Relaxed structures from a DFT study of the reaction N2H4 → NH2* + NH2* (dissociative adsorption) on bare Rh(111)

They can include metastable forms and reference structures, such as a clean host or a free molecule. Learned potentials proposed many of the starting structures, and made any amorphous part.

A slab (H4N2Rh64, net moment 0.9 μB), relaxed in r2SCAN+rVV10 with the first 32 atoms held:
70
Lattice="10.7142 0 0 -5.3571 9.2788 0 0 0 22.5" pbc="T T F"
Rh 0 1.546 6
Rh 2.679 1.546 6
Rh 5.357 1.546 6
Rh 8.036 1.546 6
Rh -1.339 3.866 6
Rh 1.339 3.866 6
Rh 4.018 3.866 6
Rh 6.696 3.866 6
Rh -2.679 6.186 6
Rh 0 6.186 6
Rh 2.679 6.186 6
Rh 5.357 6.186 6
Rh -4.018 8.506 6
Rh -1.339 8.506 6
Rh 1.339 8.506 6
Rh 4.018 8.506 6
Rh 1.339 0.773 8.187
Rh 4.018 0.773 8.187
Rh 6.696 0.773 8.187
Rh 9.375 0.773 8.187
Rh 0 3.093 8.187
Rh 2.679 3.093 8.187
Rh 5.357 3.093 8.187
Rh 8.036 3.093 8.187
Rh -1.339 5.413 8.187
Rh 1.339 5.413 8.187
Rh 4.018 5.413 8.187
Rh 6.696 5.413 8.187
Rh -2.679 7.732 8.187
Rh 0 7.732 8.187
Rh 2.679 7.732 8.187
Rh 5.357 7.732 8.187
Rh 0 -0.001 10.341
Rh 2.681 0.002 10.336
Rh 8.033 0.002 10.337
Rh 1.342 2.32 10.339
Rh 9.373 2.32 10.337
Rh 0 4.639 10.34
Rh 2.68 4.636 10.34
Rh 5.357 4.635 10.338
Rh 8.035 4.637 10.339
Rh -4.018 6.959 10.341
Rh -1.337 6.961 10.338
Rh 1.338 6.962 10.341
Rh 4.018 6.959 10.341
Rh 5.356 0.01 10.354
Rh 4.025 2.315 10.356
Rh 6.688 2.314 10.358
Rh 0 1.547 12.5
Rh 2.665 1.544 12.492
Rh 8.051 1.548 12.491
Rh -1.337 3.867 12.5
Rh 1.338 3.866 12.501
Rh 4.014 3.874 12.495
Rh 6.702 3.878 12.493
Rh -2.678 6.185 12.501
Rh 0 6.183 12.501
Rh 2.679 6.183 12.501
Rh 5.357 6.186 12.501
Rh -4.02 8.505 12.5
Rh -1.352 8.493 12.49
Rh 1.344 8.495 12.492
Rh 4.019 8.505 12.5
Rh 5.359 1.543 12.618
N 5.376 1.509 14.72
H 4.411 1.533 15.042
H 5.81 2.369 15.05
H 6.981 0.4 15.076
H 0.239 8.846 15.058
N 6.021 0.422 15.427

A slab (H4N2Rh64, net moment 0.9 μB), relaxed in r2SCAN+rVV10 with the first 32 atoms held:
70
Lattice="10.7142 0 0 -5.3571 9.2788 0 0 0 22.5" pbc="T T F"
Rh 0 1.546 6
Rh 2.679 1.546 6
Rh 5.357 1.546 6
Rh 8.036 1.546 6
Rh -1.339 3.866 6
Rh 1.339 3.866 6
Rh 4.018 3.866 6
Rh 6.696 3.866 6
Rh -2.679 6.186 6
Rh 0 6.186 6
Rh 2.679 6.186 6
Rh 5.357 6.186 6
Rh -4.018 8.506 6
Rh -1.339 8.506 6
Rh 1.339 8.506 6
Rh 4.018 8.506 6
Rh 1.339 0.773 8.187
Rh 4.018 0.773 8.187
Rh 6.696 0.773 8.187
Rh 9.375 0.773 8.187
Rh 0 3.093 8.187
Rh 2.679 3.093 8.187
Rh 5.357 3.093 8.187
Rh 8.036 3.093 8.187
Rh -1.339 5.413 8.187
Rh 1.339 5.413 8.187
Rh 4.018 5.413 8.187
Rh 6.696 5.413 8.187
Rh -2.679 7.732 8.187
Rh 0 7.732 8.187
Rh 2.679 7.732 8.187
Rh 5.357 7.732 8.187
Rh 0 -0.001 10.341
Rh 2.68 0.003 10.334
Rh 8.033 0.001 10.338
Rh 1.342 2.321 10.338
Rh 9.371 2.319 10.34
Rh 0 4.639 10.34
Rh 2.68 4.637 10.339
Rh 5.357 4.636 10.337
Rh 8.035 4.637 10.338
Rh -4.019 6.959 10.341
Rh -1.337 6.96 10.338
Rh 1.338 6.963 10.343
Rh 4.018 6.959 10.341
Rh 5.356 0.008 10.356
Rh 4.026 2.315 10.357
Rh 6.689 2.315 10.358
Rh 0.001 1.547 12.5
Rh 2.664 1.544 12.492
Rh 8.053 1.548 12.492
Rh -1.337 3.869 12.5
Rh 1.338 3.867 12.501
Rh 4.013 3.877 12.493
Rh 6.703 3.88 12.491
Rh -2.678 6.186 12.501
Rh -0.001 6.183 12.501
Rh 2.68 6.183 12.5
Rh 5.358 6.185 12.501
Rh -4.019 8.505 12.5
Rh -1.354 8.492 12.487
Rh 1.35 8.495 12.498
Rh 4.021 8.504 12.499
Rh 5.36 1.543 12.606
N 5.348 1.561 14.727
H -0.209 8.865 14.837
H 4.438 1.944 14.986
H 6.068 2.223 15.004
N 5.635 0.305 15.373
H 5.241 0.318 16.312

A slab (H4N2Rh64, net moment 1.5 μB), relaxed in r2SCAN+rVV10 with the first 32 atoms held:
70
Lattice="10.7142 0 0 -5.3571 9.2788 0 0 0 22.5" pbc="T T F"
Rh 0 1.546 6
Rh 2.679 1.546 6
Rh 5.357 1.546 6
Rh 8.036 1.546 6
Rh -1.339 3.866 6
Rh 1.339 3.866 6
Rh 4.018 3.866 6
Rh 6.696 3.866 6
Rh -2.679 6.186 6
Rh 0 6.186 6
Rh 2.679 6.186 6
Rh 5.357 6.186 6
Rh -4.018 8.506 6
Rh -1.339 8.506 6
Rh 1.339 8.506 6
Rh 4.018 8.506 6
Rh 1.339 0.773 8.187
Rh 4.018 0.773 8.187
Rh 6.696 0.773 8.187
Rh 9.375 0.773 8.187
Rh 0 3.093 8.187
Rh 2.679 3.093 8.187
Rh 5.357 3.093 8.187
Rh 8.036 3.093 8.187
Rh -1.339 5.413 8.187
Rh 1.339 5.413 8.187
Rh 4.018 5.413 8.187
Rh 6.696 5.413 8.187
Rh -2.679 7.732 8.187
Rh 0 7.732 8.187
Rh 2.679 7.732 8.187
Rh 5.357 7.732 8.187
Rh 0 0 10.34
Rh 2.684 0.005 10.341
Rh 5.357 0.012 10.345
Rh 8.03 0.005 10.341
Rh 0 4.62 10.33
Rh 2.678 4.629 10.33
Rh 5.357 4.636 10.326
Rh 8.035 4.629 10.33
Rh -4.016 6.964 10.336
Rh -1.338 6.962 10.33
Rh 1.338 6.962 10.33
Rh 4.016 6.964 10.336
Rh 1.352 2.304 10.371
Rh 4.034 2.307 10.371
Rh 6.68 2.308 10.371
Rh 9.362 2.304 10.371
Rh 0 1.542 12.503
Rh -1.333 3.874 12.494
Rh 1.334 3.875 12.493
Rh 4.018 3.937 12.477
Rh 6.696 3.937 12.477
Rh -2.674 6.186 12.492
Rh 0 6.17 12.49
Rh 2.674 6.186 12.492
Rh 5.357 6.203 12.494
Rh -1.34 8.447 12.47
Rh 1.34 8.447 12.471
Rh -4.024 8.497 12.5
Rh 4.024 8.497 12.499
Rh 2.685 1.558 12.567
Rh 8.029 1.557 12.567
Rh 5.357 1.571 12.853
N 3.822 1.52 14.241
N 6.893 1.52 14.24
H 3.784 0.687 14.822
H 6.93 0.687 14.821
H 3.771 2.342 14.836
H 6.943 2.342 14.836

A slab (H4N2Rh64, net moment 1.7 μB), relaxed in r2SCAN+rVV10 with the first 32 atoms held:
70
Lattice="10.7142 0 0 -5.3571 9.2788 0 0 0 22.5" pbc="T T F"
Rh 0 1.546 6
Rh 2.679 1.546 6
Rh 5.357 1.546 6
Rh 8.036 1.546 6
Rh -1.339 3.866 6
Rh 1.339 3.866 6
Rh 4.018 3.866 6
Rh 6.696 3.866 6
Rh -2.679 6.186 6
Rh 0 6.186 6
Rh 2.679 6.186 6
Rh 5.357 6.186 6
Rh -4.018 8.506 6
Rh -1.339 8.506 6
Rh 1.339 8.506 6
Rh 4.018 8.506 6
Rh 1.339 0.773 8.187
Rh 4.018 0.773 8.187
Rh 6.696 0.773 8.187
Rh 9.375 0.773 8.187
Rh 0 3.093 8.187
Rh 2.679 3.093 8.187
Rh 5.357 3.093 8.187
Rh 8.036 3.093 8.187
Rh -1.339 5.413 8.187
Rh 1.339 5.413 8.187
Rh 4.018 5.413 8.187
Rh 6.696 5.413 8.187
Rh -2.679 7.732 8.187
Rh 0 7.732 8.187
Rh 2.679 7.732 8.187
Rh 5.357 7.732 8.187
Rh 2.691 0.007 10.337
Rh 5.363 0.009 10.35
Rh 8.035 0.003 10.342
Rh 1.343 2.313 10.34
Rh 6.693 2.319 10.339
Rh 0.001 4.631 10.33
Rh 2.684 4.632 10.336
Rh 5.35 4.634 10.337
Rh 8.034 4.637 10.333
Rh -4.019 6.961 10.329
Rh -1.329 6.965 10.335
Rh 4.012 6.957 10.342
Rh 5.352 9.277 10.34
Rh 4.033 2.328 10.401
Rh 9.356 2.308 10.368
Rh 1.357 6.952 10.359
Rh -0.017 1.534 12.501
Rh 2.686 1.534 12.5
Rh 1.285 3.831 12.473
Rh -1.344 3.875 12.495
Rh 6.708 3.928 12.474
Rh -2.665 6.2 12.494
Rh -0.012 6.176 12.492
Rh 5.403 6.223 12.46
Rh 1.351 8.44 12.468
Rh -4.008 8.515 12.496
Rh -1.342 8.498 12.5
Rh 4.03 8.506 12.503
Rh 5.373 1.57 12.598
Rh 8.019 1.558 12.602
Rh 3.991 3.88 12.6
Rh 2.671 6.159 12.601
N 6.695 1.494 14.177
N 3.377 5.051 14.179
H 6.696 0.661 14.759
H 6.704 2.313 14.778
H 2.666 4.642 14.78
H 4.091 5.483 14.759

A slab (H4N2Rh64, net moment 1.7 μB), relaxed in r2SCAN+rVV10 with the first 32 atoms held:
70
Lattice="10.7142 0 0 -5.3571 9.2788 0 0 0 22.5" pbc="T T F"
Rh 0 1.546 6
Rh 2.679 1.546 6
Rh 5.357 1.546 6
Rh 8.036 1.546 6
Rh -1.339 3.866 6
Rh 1.339 3.866 6
Rh 4.018 3.866 6
Rh 6.696 3.866 6
Rh -2.679 6.186 6
Rh 0 6.186 6
Rh 2.679 6.186 6
Rh 5.357 6.186 6
Rh -4.018 8.506 6
Rh -1.339 8.506 6
Rh 1.339 8.506 6
Rh 4.018 8.506 6
Rh 1.339 0.773 8.187
Rh 4.018 0.773 8.187
Rh 6.696 0.773 8.187
Rh 9.375 0.773 8.187
Rh 0 3.093 8.187
Rh 2.679 3.093 8.187
Rh 5.357 3.093 8.187
Rh 8.036 3.093 8.187
Rh -1.339 5.413 8.187
Rh 1.339 5.413 8.187
Rh 4.018 5.413 8.187
Rh 6.696 5.413 8.187
Rh -2.679 7.732 8.187
Rh 0 7.732 8.187
Rh 2.679 7.732 8.187
Rh 5.357 7.732 8.187
Rh 2.69 0.009 10.336
Rh 1.345 2.319 10.332
Rh 6.691 2.325 10.338
Rh 9.372 2.32 10.332
Rh -0.008 4.646 10.329
Rh 2.68 4.643 10.328
Rh 5.356 4.633 10.348
Rh -1.336 6.967 10.342
Rh 4.015 6.953 10.339
Rh 6.693 6.955 10.332
Rh -5.356 9.276 10.336
Rh 2.678 9.275 10.333
Rh 5.362 0.02 10.375
Rh 4.027 2.339 10.381
Rh 8.018 4.631 10.367
Rh 1.349 6.955 10.365
Rh 0.006 1.536 12.495
Rh 2.663 1.534 12.499
Rh 8.086 1.513 12.469
Rh 1.276 3.84 12.467
Rh -1.34 3.867 12.493
Rh 3.939 3.904 12.549
Rh -2.678 6.181 12.499
Rh -0.017 6.189 12.496
Rh 5.405 6.225 12.466
Rh -4.003 8.509 12.495
Rh -1.334 8.52 12.502
Rh 1.354 8.487 12.5
Rh 4.03 8.507 12.497
Rh 5.38 1.561 12.601
Rh 6.71 3.843 12.605
Rh 2.661 6.179 12.594
N 6.039 2.703 14.183
N 3.369 5.066 14.172
H 4.086 5.507 14.744
H 6.757 2.28 14.764
H 5.318 3.101 14.776
H 2.646 4.69 14.778

A slab (H4N2Rh64, net moment 1.5 μB), relaxed in r2SCAN+rVV10 with the first 32 atoms held:
70
Lattice="10.7142 0 0 -5.3571 9.2788 0 0 0 22.5" pbc="T T F"
Rh 0 1.546 6
Rh 2.679 1.546 6
Rh 5.357 1.546 6
Rh 8.036 1.546 6
Rh -1.339 3.866 6
Rh 1.339 3.866 6
Rh 4.018 3.866 6
Rh 6.696 3.866 6
Rh -2.679 6.186 6
Rh 0 6.186 6
Rh 2.679 6.186 6
Rh 5.357 6.186 6
Rh -4.018 8.506 6
Rh -1.339 8.506 6
Rh 1.339 8.506 6
Rh 4.018 8.506 6
Rh 1.339 0.773 8.187
Rh 4.018 0.773 8.187
Rh 6.696 0.773 8.187
Rh 9.375 0.773 8.187
Rh 0 3.093 8.187
Rh 2.679 3.093 8.187
Rh 5.357 3.093 8.187
Rh 8.036 3.093 8.187
Rh -1.339 5.413 8.187
Rh 1.339 5.413 8.187
Rh 4.018 5.413 8.187
Rh 6.696 5.413 8.187
Rh -2.679 7.732 8.187
Rh 0 7.732 8.187
Rh 2.679 7.732 8.187
Rh 5.357 7.732 8.187
Rh -0.002 0.004 10.342
Rh 5.356 0.004 10.338
Rh 8.036 0.005 10.34
Rh 1.34 2.313 10.343
Rh 6.697 2.318 10.331
Rh -0.002 4.63 10.327
Rh 2.681 4.628 10.335
Rh 8.025 4.643 10.33
Rh -1.349 6.968 10.335
Rh 1.34 6.959 10.331
Rh 4.014 6.958 10.34
Rh 6.689 6.966 10.345
Rh 2.68 0.022 10.372
Rh 4.029 2.311 10.371
Rh 9.36 2.31 10.367
Rh 5.335 4.627 10.365
Rh -0.025 1.541 12.505
Rh -1.344 3.882 12.493
Rh 1.287 3.892 12.458
Rh 6.708 3.929 12.472
Rh -2.678 6.198 12.496
Rh -0.012 6.183 12.491
Rh 2.674 6.187 12.495
Rh 5.341 6.186 12.502
Rh 1.343 8.442 12.46
Rh -4.015 8.523 12.504
Rh -1.341 8.489 12.498
Rh 4.03 8.493 12.501
Rh 5.428 1.528 12.559
Rh 2.705 1.554 12.601
Rh 8.039 1.562 12.599
Rh 4.012 3.852 12.601
N 6.718 1.502 14.177
N 3.259 2.757 14.178
H 2.524 3.173 14.743
H 6.745 0.672 14.762
H 3.954 2.342 14.791
H 6.742 2.328 14.768
